Relaxed point defects in Ti3O3N2 (Cmcm)

Each is one defect in a periodic cell, named by the atoms that it adds and removes. Nearby atoms may have rearranged, and its site needn't be the most stable one. Unless it was free, the lattice is the bulk crystal's, which may come from another functional.

One interstitial N atom (N21O30Ti30, charge +2, atomic moments summing to 0.8 μB), loosely relaxed in r2SCAN:
81
Lattice="0 -9.7488 0 0 0 9.8323 -9.5342 -4.8744 0" pbc="T T T"
Ti -3.543 -11.079 0.461
Ti -5.723 -6.277 0.537
Ti -9.48 -6.225 0.498
Ti -1.945 -6.245 0.515
Ti -7.82 -11.089 0.592
N -0.048 -6.735 0.75
N -1.821 -1.866 0.743
N -7.618 -6.711 0.752
N -3.819 -6.714 0.75
N -5.622 -11.031 0.906
O -3.624 -9.259 1.12
O -0.022 -9.294 1.129
O -8.018 -9.214 1.097
O -1.874 -4.422 1.119
O -5.685 -4.313 1.053
N -5.993 -10.268 1.717
O -7.591 -12.259 2.344
O -3.851 -2.444 2.348
Ti -7.677 -7.803 2.448
Ti -3.807 -7.812 2.437
O -5.725 -7.295 2.431
Ti -0.015 -7.84 2.462
O -1.903 -7.285 2.452
Ti -1.922 -2.956 2.463
O -0.013 -2.378 2.47
Ti -5.726 -3.105 2.601
O -9.516 -14.193 3.734
O -7.647 -9.321 3.734
O -3.808 -9.326 3.724
O -5.721 -4.492 3.744
O -1.916 -4.446 3.721
N -9.505 -11.636 4.13
N -1.944 -1.892 4.129
N -5.731 -11.678 4.161
N -7.64 -6.762 4.151
N -3.804 -6.768 4.15
Ti -7.635 -11.139 4.418
Ti -3.827 -11.144 4.375
Ti -5.714 -6.365 4.397
Ti -1.895 -6.287 4.364
Ti -0.018 -1.409 4.351
Ti -9.504 -13.238 5.432
Ti -7.657 -8.357 5.42
Ti -3.775 -8.366 5.421
Ti -1.922 -3.494 5.424
Ti -5.717 -3.498 5.506
N -5.713 -7.913 5.647
N -0.013 -3 5.647
N -7.614 -12.751 5.698
N -1.879 -7.879 5.656
N -3.816 -3.012 5.674
O -3.832 -10.197 6.049
O -1.888 -5.319 6.047
O -7.639 -10.186 6.079
O -5.713 -5.354 6.052
O -0.027 -0.437 6.05
O -7.63 -7.335 7.34
O -3.801 -7.339 7.346
Ti -5.707 -6.871 7.327
Ti -9.525 -6.797 7.324
Ti -1.888 -6.807 7.34
O -9.507 -12.189 7.387
O -5.709 -12.234 7.355
Ti -7.613 -11.658 7.409
Ti -3.781 -11.667 7.361
O -1.916 -2.462 7.358
O -3.71 -10.136 8.619
O -9.472 -5.277 8.633
O -5.732 -5.324 8.593
O -1.959 -5.293 8.632
O -7.566 -10.16 8.69
N -1.884 -7.838 9.049
N -0.012 -2.963 9.022
N -7.569 -12.686 9.138
N -5.716 -7.843 9.09
Ti -5.715 -3.599 9.131
N -3.843 -2.921 9.116
Ti -9.527 -13.219 9.258
Ti -7.673 -8.322 9.261
Ti -3.78 -8.305 9.27
Ti -1.881 -3.499 9.251

One interstitial N atom (N21O30Ti30, charge -2, atomic moments summing to 0.8 μB), loosely relaxed in r2SCAN:
81
Lattice="0 -9.7488 0 0 0 9.8323 -9.5342 -4.8744 0" pbc="T T T"
Ti -7.657 -11.15 0.525
Ti -3.801 -11.15 0.529
Ti -5.73 -6.25 0.52
Ti -9.521 -6.322 0.552
Ti -1.935 -6.322 0.551
N -7.624 -6.802 0.733
N -3.838 -6.802 0.734
N -0.024 -6.797 0.744
N -1.902 -1.925 0.743
N -5.731 -11.564 0.752
O -7.883 -9.351 1.109
O -3.573 -9.352 1.111
O -5.728 -4.366 1.133
O -0.004 -9.346 1.166
O -1.92 -4.473 1.165
Ti -5.737 -12.639 2.458
O -7.641 -12.156 2.456
N -5.73 -8.702 2.452
Ti -7.44 -7.895 2.457
Ti -4.022 -7.896 2.457
Ti -0.057 -7.836 2.456
O -1.897 -7.29 2.456
O -5.735 -6.575 2.457
Ti -1.878 -2.964 2.457
O -3.819 -2.4 2.457
O -0.034 -2.411 2.457
O 0 -9.346 3.749
O -7.877 -9.351 3.805
O -3.575 -9.352 3.803
O -1.918 -4.473 3.75
O -5.723 -4.365 3.781
N -5.732 -11.564 4.161
N -7.624 -6.801 4.18
N -3.838 -6.801 4.179
N -0.025 -6.797 4.169
N -1.902 -1.923 4.17
Ti -7.659 -11.151 4.391
Ti -3.802 -11.15 4.386
Ti -9.522 -6.321 4.362
Ti -1.936 -6.322 4.365
Ti -5.73 -6.249 4.395
Ti -7.65 -8.366 5.445
Ti -3.804 -8.367 5.446
Ti -0.005 -8.377 5.436
Ti -5.726 -3.46 5.444
Ti -1.914 -3.502 5.435
N -7.636 -12.762 5.674
N -5.725 -7.889 5.701
N -1.902 -7.898 5.694
N -3.815 -3.015 5.674
N -0.014 -3.022 5.694
O -7.621 -10.207 6.095
O -3.852 -10.207 6.093
O -5.734 -5.287 6.089
O -1.921 -5.337 6.069
O -0.01 -0.462 6.069
O -5.729 -12.194 7.373
Ti -7.63 -11.7 7.373
O -7.645 -7.31 7.373
O -3.806 -7.315 7.373
O 0 -7.338 7.374
Ti -5.717 -6.821 7.374
Ti -1.9 -6.821 7.373
O -1.922 -2.46 7.374
Ti -3.816 -1.953 7.373
Ti -0.004 -1.946 7.373
O -7.618 -10.207 8.651
O -3.847 -10.208 8.652
O -5.73 -5.289 8.657
O -1.919 -5.338 8.678
O -0.006 -0.462 8.677
N -5.726 -7.889 9.045
N -7.637 -12.762 9.073
N -1.902 -7.897 9.053
N -3.816 -3.014 9.072
N -0.015 -3.023 9.052
Ti -7.651 -8.367 9.3
Ti -3.803 -8.367 9.3
Ti -0.005 -8.377 9.31
Ti -5.726 -3.461 9.304
Ti -1.914 -3.503 9.31

One interstitial Ti atom (N20O30Ti31, charge +4), loosely relaxed in r2SCAN:
81
Lattice="0 -9.7488 0 0 0 9.8323 -9.5342 -4.8744 0" pbc="T T T"
Ti -7.705 -11.17 0.497
Ti -3.763 -11.177 0.507
Ti -5.734 -6.28 0.538
Ti -1.911 -6.251 0.512
Ti -0.023 -1.375 0.517
N -3.824 -6.74 0.747
N -7.642 -6.738 0.751
N -0.015 -6.727 0.752
N -1.918 -1.857 0.754
N -5.735 -11.367 1.064
O -0.047 -9.302 1.147
O -5.723 -4.413 1.098
O -1.877 -4.432 1.148
O -7.341 -9.301 1.24
O -4.126 -9.304 1.243
O -7.677 -12.282 2.457
Ti -5.737 -9.889 2.457
Ti -0.008 -7.837 2.457
Ti -7.722 -7.709 2.457
Ti -3.755 -7.707 2.456
O -5.733 -7.341 2.459
O -1.907 -7.286 2.457
Ti -5.763 -3.043 2.456
Ti -1.95 -2.969 2.456
O -3.796 -2.523 2.458
O -0.03 -2.402 2.456
O -7.341 -9.304 3.671
O -4.124 -9.307 3.668
O -0.044 -9.303 3.767
O -5.717 -4.413 3.819
O -1.874 -4.432 3.767
N -5.736 -11.365 3.852
N -7.643 -6.74 4.162
N -3.824 -6.742 4.166
N -0.017 -6.727 4.16
N -1.916 -1.858 4.159
Ti -7.707 -11.171 4.416
Ti -3.761 -11.18 4.408
Ti -5.734 -6.282 4.374
Ti -1.91 -6.251 4.402
Ti -0.024 -1.375 4.397
Ti -0.029 -8.358 5.456
Ti -7.628 -8.321 5.479
Ti -3.837 -8.321 5.478
Ti -5.731 -3.557 5.536
Ti -1.896 -3.488 5.453
N -7.59 -12.694 5.637
N -3.867 -2.949 5.641
N -1.913 -7.876 5.669
N -5.729 -7.837 5.681
N -0.011 -2.997 5.665
O -3.764 -10.155 6.047
O -7.698 -10.153 6.053
O -9.512 -5.303 6.089
O -5.739 -5.299 6.111
O -1.955 -5.306 6.089
O -9.516 -12.211 7.373
O -5.729 -12.189 7.374
Ti -7.627 -11.631 7.374
Ti -3.811 -11.632 7.372
O -7.64 -7.371 7.372
O -3.821 -7.373 7.374
Ti -5.717 -6.819 7.372
Ti -1.883 -6.809 7.373
O -1.94 -2.464 7.374
Ti -0.027 -1.928 7.372
O -5.732 -5.298 8.637
O -7.694 -10.152 8.691
O -3.764 -10.156 8.698
O -9.508 -5.304 8.656
O -1.953 -5.306 8.656
N -7.591 -12.694 9.109
N -1.913 -7.874 9.079
N -5.729 -7.835 9.063
N -0.01 -2.997 9.083
N -3.867 -2.947 9.108
Ti -5.729 -3.554 9.211
Ti -0.03 -8.358 9.29
Ti -7.627 -8.318 9.266
Ti -3.839 -8.322 9.269
Ti -1.895 -3.487 9.293

One interstitial Ti atom (N20O30Ti31, charge +3, atomic moments summing to 0.9 μB), loosely relaxed in r2SCAN:
81
Lattice="0 -9.7488 0 0 0 9.8323 -9.5342 -4.8744 0" pbc="T T T"
Ti -7.682 -11.158 0.512
Ti -3.784 -11.16 0.51
Ti -5.737 -6.276 0.518
Ti -1.908 -6.253 0.513
Ti -0.028 -1.376 0.517
N -7.644 -6.73 0.756
N -3.826 -6.732 0.752
N -0.012 -6.731 0.754
N -1.923 -1.859 0.76
N -5.731 -11.436 0.985
O -0.038 -9.304 1.149
O -5.728 -4.426 1.116
O -1.879 -4.434 1.148
O -7.371 -9.301 1.215
O -4.095 -9.301 1.217
Ti -9.53 -12.708 2.457
O -7.67 -12.283 2.458
Ti -5.733 -9.822 2.46
Ti -7.713 -7.706 2.457
Ti -3.76 -7.708 2.455
O -5.734 -7.401 2.455
O -1.907 -7.293 2.457
Ti -5.731 -3.026 2.453
Ti -1.945 -2.965 2.457
O -3.799 -2.551 2.458
O -0.028 -2.418 2.456
O -7.364 -9.305 3.698
O -4.096 -9.306 3.696
O -0.038 -9.306 3.766
O -5.726 -4.429 3.794
O -1.877 -4.435 3.767
N -5.732 -11.45 3.943
N -7.644 -6.734 4.158
N -3.828 -6.736 4.162
N -0.014 -6.733 4.16
N -1.922 -1.861 4.154
Ti -7.682 -11.16 4.399
Ti -3.785 -11.164 4.404
Ti -5.737 -6.278 4.398
Ti -1.909 -6.253 4.4
Ti -0.028 -1.379 4.399
Ti -0.02 -8.351 5.45
Ti -1.904 -3.482 5.45
Ti -7.635 -8.329 5.487
Ti -3.835 -8.327 5.483
Ti -5.731 -3.516 5.477
N -7.603 -12.706 5.653
N -1.916 -7.872 5.669
N -5.731 -7.836 5.688
N -3.851 -2.96 5.656
N -0.009 -2.994 5.666
O -7.694 -10.156 6.059
O -3.773 -10.156 6.058
O -9.526 -5.303 6.088
O -5.738 -5.285 6.099
O -1.946 -5.306 6.089
O -9.529 -12.206 7.375
O -5.729 -12.17 7.373
Ti -7.621 -11.646 7.372
Ti -3.817 -11.647 7.371
O -7.642 -7.358 7.371
O -3.823 -7.358 7.375
Ti -5.721 -6.801 7.371
Ti -1.884 -6.804 7.373
O -1.93 -2.459 7.374
Ti -0.032 -1.924 7.373
O -5.735 -5.283 8.645
O -7.685 -10.154 8.684
O -3.775 -10.154 8.687
O -9.525 -5.302 8.658
O -1.944 -5.304 8.657
N -7.602 -12.703 9.095
N -1.916 -7.871 9.081
N -5.733 -7.832 9.059
N -3.853 -2.956 9.094
N -0.008 -2.993 9.083
Ti -7.635 -8.328 9.264
Ti -3.836 -8.325 9.26
Ti -0.021 -8.35 9.294
Ti -5.729 -3.518 9.255
Ti -1.904 -3.48 9.299

O in place of one Ti atom (N20O31Ti29, charge +2, atomic moments summing to 1.5 μB), loosely relaxed in r2SCAN:
80
Lattice="0 -9.7488 0 0 0 9.8323 -9.5342 -4.8744 0" pbc="T T T"
Ti -7.348 -11.102 0.538
Ti -3.756 -11.094 0.507
Ti -5.823 -6.276 0.488
Ti -0.03 -1.383 0.542
N -3.902 -6.686 0.649
Ti -2.114 -6.259 0.569
N -5.609 -11.652 0.698
N -7.67 -6.784 0.721
N -1.917 -1.893 0.72
O -9.529 -14.244 0.97
O -3.819 -9.266 1.109
O -1.847 -4.423 1.131
N -9.4 -11.513 1.235
O -7.715 -9.317 1.164
O -5.665 -4.436 1.18
O -9.342 -12.223 2.169
Ti -3.83 -7.709 2.446
O -5.755 -7.246 2.436
O -2.129 -6.959 2.42
Ti -1.863 -2.956 2.408
O -0.002 -2.44 2.403
Ti -7.644 -7.842 2.459
Ti -5.562 -3.081 2.511
O -3.775 -2.285 2.458
O -7.032 -11.818 2.765
O -3.736 -9.203 3.669
O -2.031 -4.399 3.726
O -7.573 -9.323 3.761
O -0.067 -9.341 3.767
O -5.902 -4.486 3.817
N -1.811 -1.878 4.133
Ti -3.51 -10.916 4.232
N -7.642 -6.809 4.158
N -3.89 -6.748 4.205
N -0.065 -6.596 4.273
Ti -9.481 -6.198 4.336
Ti -1.972 -6.234 4.333
Ti -7.839 -11.144 4.399
Ti -5.754 -6.33 4.357
N -4.997 -12.069 4.685
Ti -0.089 -8.387 5.313
Ti -7.617 -8.39 5.435
Ti -1.858 -3.474 5.424
N -4.067 -2.92 5.449
Ti -3.805 -8.308 5.5
Ti -5.988 -3.696 5.642
N -0.031 -3.104 5.65
N -7.706 -12.739 5.661
N -5.737 -7.948 5.703
N -1.923 -7.836 5.671
O -3.705 -10.16 6
O -7.651 -10.196 6.126
O -5.71 -5.442 6.13
O -9.481 -5.348 6.065
O -2.03 -5.272 6.072
O -2.018 -2.495 7.235
Ti -0.009 -2.016 7.285
O -5.784 -12.295 7.388
Ti -7.69 -11.647 7.405
Ti -3.851 -11.629 7.408
O -7.66 -7.362 7.36
O -3.801 -7.367 7.396
O -0.018 -7.297 7.403
Ti -5.747 -6.912 7.382
Ti -1.881 -6.761 7.369
O -0.105 -0.511 8.538
O -3.79 -10.165 8.598
O -7.457 -10.183 8.694
O -5.86 -5.316 8.664
O -1.992 -5.297 8.655
N -0.042 -3.05 8.992
N -3.829 -2.981 9.014
N -5.743 -7.901 9.089
N -7.702 -12.68 9.202
Ti -0.031 -8.564 9.158
N -1.846 -7.804 9.175
Ti -7.696 -8.342 9.295
Ti -3.831 -8.32 9.276
Ti -5.719 -3.5 9.28
Ti -1.906 -3.499 9.255

O in place of one Ti atom (N20O31Ti29, charge +4, atomic moments summing to 1.6 μB), loosely relaxed in r2SCAN:
80
Lattice="0 -9.7488 0 0 0 9.8323 -9.5342 -4.8744 0" pbc="T T T"
Ti -3.834 -11.199 0.503
Ti -5.664 -6.258 0.507
Ti -9.511 -6.235 0.523
Ti -7.634 -11.134 0.598
Ti -1.845 -6.285 0.621
N -1.896 -1.839 0.736
N -9.533 -11.615 0.776
N -5.72 -11.635 0.762
N -3.799 -6.815 0.782
N -7.556 -6.728 0.767
O -9.305 -14.17 1.061
O -7.628 -9.278 1.175
O -3.837 -9.344 1.175
O -5.656 -4.455 1.162
O -1.952 -4.425 1.171
Ti -3.841 -7.948 2.321
O -7.575 -12.17 2.4
Ti -7.686 -7.759 2.416
Ti -5.714 -2.987 2.443
Ti -1.881 -2.907 2.418
O -0.003 -2.418 2.389
Ti -9.505 -12.836 2.483
O -1.914 -7.255 2.526
O -3.822 -2.393 2.473
O -5.659 -7.281 2.622
O -0.327 -9.459 3.466
O -7.562 -9.235 3.713
O -1.597 -4.377 3.682
O -5.88 -4.452 3.751
O -3.84 -9.276 3.882
N -9.325 -11.64 4.066
Ti -7.547 -10.98 4.141
N -5.743 -11.724 4.238
N -7.782 -6.727 4.209
N -3.85 -6.186 4.221
Ti -1.442 -6.115 4.156
N -1.957 -1.969 4.194
Ti -3.802 -11.18 4.31
Ti -6.039 -6.211 4.352
Ti -0.159 -1.238 4.427
N -3.194 -7.019 4.75
O -8.704 -13.541 5.496
Ti -7.716 -8.417 5.522
Ti -5.525 -3.521 5.492
Ti -1.819 -3.549 5.477
Ti -4.104 -8.608 5.697
N -9.527 -7.98 5.743
N -5.775 -7.903 5.653
N -3.753 -3.15 5.673
O -7.603 -10.334 5.947
N -7.719 -13.167 5.985
O -1.726 -5.489 5.959
O -3.87 -10.359 6.12
O -5.802 -5.339 6.079
O -0.396 -0.577 6.12
O -5.727 -12.261 7.298
O -3.673 -7.479 7.251
O -7.619 -7.317 7.372
Ti -5.753 -6.805 7.398
O -1.914 -2.585 7.402
Ti -3.8 -2.047 7.421
Ti -0.044 -1.933 7.357
O -9.511 -11.976 7.512
Ti -7.642 -11.53 7.539
Ti -1.778 -6.65 7.54
O -9.515 -5.295 8.639
O -3.8 -10.225 8.667
O -7.557 -10.12 8.681
O -5.681 -5.315 8.66
O -1.901 -5.286 8.693
N -5.659 -7.864 9.031
N -7.593 -12.699 9.074
N -9.505 -7.867 9.128
N -1.887 -7.856 9.102
N -3.82 -3.023 9.114
Ti -9.498 -13.225 9.24
Ti -3.768 -8.381 9.241
Ti -7.621 -8.286 9.331
Ti -5.72 -3.484 9.315
Ti -1.861 -3.429 9.345

O in place of one Ti atom (N20O31Ti29, charge -2), loosely relaxed in r2SCAN:
80
Lattice="0 -9.7488 0 0 0 9.8323 -9.5342 -4.8744 0" pbc="T T T"
Ti -3.815 -11.146 0.519
Ti -5.717 -6.291 0.524
Ti -1.887 -6.287 0.513
Ti -0.031 -1.383 0.501
Ti -7.659 -11.14 0.563
N -5.722 -11.614 0.766
N -3.814 -6.763 0.787
N -0.01 -6.75 0.753
N -7.633 -6.729 0.769
N -1.921 -1.867 0.772
O -9.329 -14.162 1.041
O -7.619 -9.296 1.184
O -3.807 -9.317 1.173
O -1.939 -4.45 1.167
O -5.712 -4.436 1.163
O -7.625 -12.157 2.44
Ti -5.73 -2.937 2.433
O -0.023 -2.498 2.424
Ti -0.016 -7.958 2.472
Ti -7.686 -7.769 2.462
Ti -3.825 -7.809 2.483
O -5.728 -7.314 2.477
O -1.866 -7.291 2.508
Ti -1.901 -2.984 2.474
O -3.816 -2.457 2.458
O -0.286 -9.518 3.394
O -7.718 -9.282 3.746
O -3.812 -9.318 3.762
O -1.807 -4.501 3.758
O -5.769 -4.434 3.757
N -5.703 -11.617 4.137
N -7.663 -6.708 4.158
N -3.816 -6.737 4.155
N -1.928 -1.934 4.17
N -9.389 -11.845 4.303
Ti -3.796 -11.153 4.392
Ti -7.531 -11.049 4.369
Ti -5.746 -6.293 4.397
Ti -0.053 -1.259 4.422
Ti -1.896 -6.413 4.472
O -8.941 -12.945 5.179
Ti -5.715 -3.49 5.425
Ti -1.883 -3.527 5.411
Ti -7.664 -8.307 5.468
Ti -3.803 -8.346 5.475
N -7.682 -12.625 5.684
N -1.981 -7.862 5.708
N -5.729 -7.833 5.67
N -0.014 -3.105 5.699
N -3.83 -3.033 5.663
O -3.833 -10.21 6.082
O -7.443 -10.112 6.076
O -5.747 -5.3 6.087
O -1.936 -5.343 6.094
O -0.04 -0.553 6.095
O -5.74 -12.219 7.322
Ti -1.862 -6.849 7.331
Ti -0.037 -1.939 7.311
Ti -7.659 -11.603 7.422
O -7.643 -7.319 7.376
O -3.847 -7.328 7.412
Ti -5.714 -6.811 7.375
O -1.934 -2.49 7.384
Ti -3.83 -1.959 7.357
O -9.511 -11.958 7.556
O -0.077 -0.431 8.65
O -3.847 -10.188 8.667
O -7.632 -10.142 8.701
O -5.722 -5.309 8.678
O -1.948 -5.311 8.69
N -7.594 -12.714 9.071
N -5.732 -7.862 9.091
N -1.919 -7.898 9.082
N -3.827 -2.992 9.071
N -0.012 -3.003 9.116
Ti -9.519 -13.194 9.222
Ti -7.654 -8.32 9.328
Ti -3.812 -8.347 9.314
Ti -5.725 -3.47 9.311
Ti -1.908 -3.488 9.304

O in place of one Ti atom (N20O31Ti29, charge -4), loosely relaxed in r2SCAN:
80
Lattice="0 -9.7488 0 0 0 9.8323 -9.5342 -4.8744 0" pbc="T T T"
Ti -3.818 -11.155 0.509
Ti -5.713 -6.277 0.518
Ti -7.632 -11.163 0.615
Ti -1.883 -6.294 0.614
Ti -0.001 -1.425 0.559
N -9.52 -11.736 0.708
N -5.704 -11.636 0.722
N -3.832 -6.761 0.717
N -7.616 -6.774 0.751
N -1.922 -1.9 0.756
O -9.53 -14.345 1.151
O -7.306 -9.278 1.162
O -3.79 -9.315 1.169
O -5.746 -4.441 1.168
O -2.259 -4.403 1.161
O -0.045 -5.699 1.382
Ti -7.606 -7.829 2.447
Ti -1.946 -2.963 2.445
O -0.004 -2.548 2.43
Ti -5.759 -12.663 2.479
O -7.505 -12.003 2.476
Ti -3.782 -7.793 2.474
O -5.712 -7.241 2.462
O -2.037 -7.143 2.48
O -3.829 -2.372 2.468
O -7.622 -9.334 3.749
O -9.528 -14.288 3.817
O -3.798 -9.32 3.757
O -1.901 -4.464 3.75
O -5.741 -4.444 3.758
N -5.685 -11.644 4.211
N -7.632 -6.79 4.161
N -3.855 -6.771 4.214
N -1.903 -1.916 4.159
Ti -7.704 -11.203 4.332
N 0 -6.683 4.333
Ti -1.829 -6.331 4.324
Ti -3.802 -11.172 4.407
Ti -5.728 -6.291 4.406
Ti -0.001 -1.4 4.406
Ti 0 -8.389 5.33
Ti -7.641 -8.402 5.441
Ti -3.805 -8.337 5.429
Ti -5.73 -3.461 5.433
Ti -1.888 -3.533 5.445
N -7.621 -12.791 5.683
N -9.532 -7.955 5.708
N -5.732 -7.902 5.697
N -1.907 -7.922 5.683
N -3.796 -3.028 5.691
O -7.582 -10.21 6.098
O -3.815 -10.202 6.084
O -5.721 -5.324 6.084
O -1.957 -5.338 6.098
O -0.004 -0.493 6.12
O -9.526 -12.167 7.378
O -5.723 -12.199 7.37
Ti -7.661 -11.711 7.377
O -7.623 -7.336 7.389
O -3.805 -7.315 7.369
Ti -9.528 -6.855 7.409
Ti -5.701 -6.831 7.367
Ti -1.852 -6.846 7.375
O -1.91 -2.47 7.386
Ti -3.815 -1.96 7.363
O -7.688 -10.217 8.722
O -3.839 -10.196 8.666
O -5.696 -5.319 8.668
O -1.835 -5.348 8.724
O -0.007 -0.482 8.656
N -5.709 -7.879 9.045
N -3.818 -3.003 9.047
N -7.614 -12.799 9.077
N -9.533 -7.954 9.082
N -1.913 -7.924 9.074
Ti -7.598 -8.371 9.313
Ti -3.785 -8.345 9.32
Ti -5.75 -3.474 9.315
Ti -1.936 -3.508 9.317
Ti 0 -8.419 9.466

O in place of one Ti atom (N20O31Ti29, charge +3, atomic moments summing to 0.8 μB), loosely relaxed in r2SCAN:
80
Lattice="0 -9.7488 0 0 0 9.8323 -9.5342 -4.8744 0" pbc="T T T"
Ti -3.849 -11.183 0.504
Ti -5.681 -6.265 0.524
Ti -9.526 -6.218 0.509
Ti -7.632 -11.131 0.595
Ti -1.844 -6.265 0.599
N -9.529 -11.586 0.745
N -1.912 -1.826 0.734
N -5.724 -11.64 0.775
N -3.799 -6.792 0.763
N -7.591 -6.705 0.77
O -9.524 -14.148 1.045
O -7.637 -9.272 1.174
O -3.814 -9.325 1.163
O -5.7 -4.459 1.163
O -1.909 -4.411 1.164
Ti -3.821 -7.92 2.307
O -7.58 -12.21 2.394
Ti -7.672 -7.74 2.424
Ti -1.889 -2.861 2.436
O -0.001 -2.422 2.428
Ti -9.509 -12.789 2.482
O -1.909 -7.264 2.466
Ti -5.71 -3.017 2.461
O -3.833 -2.371 2.48
O -5.646 -7.28 2.559
O -0.083 -9.438 3.485
O -7.521 -9.241 3.696
O -1.885 -4.329 3.688
O -3.94 -9.341 3.832
O -5.607 -4.534 3.756
N -9.379 -11.515 3.988
Ti -7.573 -10.981 4.145
Ti -1.55 -6.078 4.138
N -5.776 -11.774 4.24
N -7.679 -6.731 4.2
N -1.946 -1.876 4.187
Ti -3.826 -11.176 4.31
N -3.677 -6.724 4.382
Ti -5.868 -6.334 4.401
Ti -0.087 -1.253 4.419
N -2.783 -7.377 4.937
O -8.763 -13.425 5.527
Ti -7.72 -8.404 5.492
Ti -5.509 -3.574 5.45
Ti -1.854 -3.496 5.465
Ti -4.129 -8.598 5.647
N -5.845 -7.927 5.725
N -3.763 -3.106 5.692
N -0.008 -3.074 5.709
N -7.707 -13.134 5.935
O -7.634 -10.337 5.938
O -1.737 -5.409 5.961
O -3.921 -10.334 6.126
O -5.764 -5.369 6.095
O -0.285 -0.551 6.099
O -5.744 -12.264 7.319
O -3.753 -7.455 7.289
Ti -0.04 -1.926 7.347
O -7.65 -7.317 7.402
Ti -5.766 -6.819 7.424
O -1.926 -2.527 7.399
Ti -3.826 -2.028 7.422
O -9.529 -11.934 7.506
Ti -7.635 -11.532 7.534
Ti -1.804 -6.62 7.505
O -9.485 -5.284 8.629
O -3.826 -10.211 8.669
O -7.541 -10.119 8.677
O -5.697 -5.314 8.673
O -1.939 -5.266 8.67
N -7.615 -12.7 9.077
N -9.527 -7.859 9.124
N -5.69 -7.868 9.073
N -1.906 -7.833 9.066
N -3.834 -3.014 9.114
Ti -3.786 -8.36 9.223
Ti -0.004 -8.324 9.222
Ti -7.644 -8.284 9.334
Ti -5.734 -3.479 9.309
Ti -1.875 -3.409 9.35

O in place of one Ti atom (N20O31Ti29, charge +1, atomic moments summing to 0.8 μB), loosely relaxed in r2SCAN:
80
Lattice="0 -9.7488 0 0 0 9.8323 -9.5342 -4.8744 0" pbc="T T T"
Ti -3.754 -11.093 0.476
Ti -5.817 -6.254 0.504
Ti -0.025 -1.386 0.53
Ti -7.341 -11.105 0.552
Ti -2.116 -6.263 0.566
N -5.602 -11.634 0.707
N -7.664 -6.78 0.73
N -3.9 -6.691 0.652
N -1.905 -1.894 0.698
O -0.01 -9.372 0.971
O -3.8 -9.264 1.106
O -1.864 -4.422 1.124
N -9.41 -11.507 1.231
O -7.71 -9.312 1.172
O -5.61 -4.428 1.201
O -9.334 -12.215 2.167
Ti -3.837 -7.719 2.443
O -5.756 -7.247 2.443
O -2.127 -6.982 2.417
Ti -1.87 -2.943 2.397
O -0.001 -2.437 2.405
O -3.745 -2.266 2.42
Ti -7.642 -7.838 2.469
Ti -5.534 -3.052 2.598
O -7.037 -11.805 2.766
O -3.815 -9.21 3.678
O -2.022 -4.41 3.707
O -7.573 -9.322 3.771
O -0.049 -9.346 3.766
O -5.951 -4.514 3.817
N -1.827 -1.873 4.123
Ti -3.551 -10.933 4.246
N -7.648 -6.81 4.169
N -3.889 -6.74 4.201
N -0.051 -6.595 4.276
Ti -1.964 -6.255 4.333
Ti -9.495 -6.211 4.34
Ti -7.818 -11.146 4.412
Ti -5.753 -6.327 4.379
N -5.052 -12.058 4.617
Ti -0.077 -8.391 5.307
Ti -7.636 -8.386 5.444
Ti -1.928 -3.484 5.389
Ti -3.818 -8.306 5.492
N -4.015 -2.895 5.474
Ti -5.96 -3.664 5.62
N -0.044 -3.103 5.643
N -7.701 -12.747 5.667
N -5.74 -7.938 5.715
N -1.921 -7.842 5.657
O -3.688 -10.141 6.014
O -7.653 -10.199 6.141
O -9.513 -5.354 6.067
O -5.666 -5.421 6.141
O -2.026 -5.281 6.061
Ti -3.857 -11.662 7.329
O -2.016 -2.517 7.251
Ti -0.027 -2.035 7.269
O -5.79 -12.296 7.396
Ti -7.674 -11.658 7.416
O -7.661 -7.353 7.361
O -3.799 -7.36 7.393
O -0.014 -7.306 7.4
Ti -5.752 -6.893 7.39
Ti -1.877 -6.771 7.367
O -0.072 -0.514 8.535
O -3.81 -10.164 8.585
O -1.973 -5.306 8.648
O -7.456 -10.184 8.705
O -5.878 -5.307 8.68
N -0.034 -3.057 8.992
N -3.827 -2.99 9.014
N -5.739 -7.891 9.089
N -7.707 -12.676 9.22
Ti -0.026 -8.568 9.159
N -1.847 -7.811 9.168
Ti -1.912 -3.496 9.243
Ti -7.69 -8.34 9.3
Ti -3.834 -8.344 9.254
Ti -5.692 -3.491 9.316
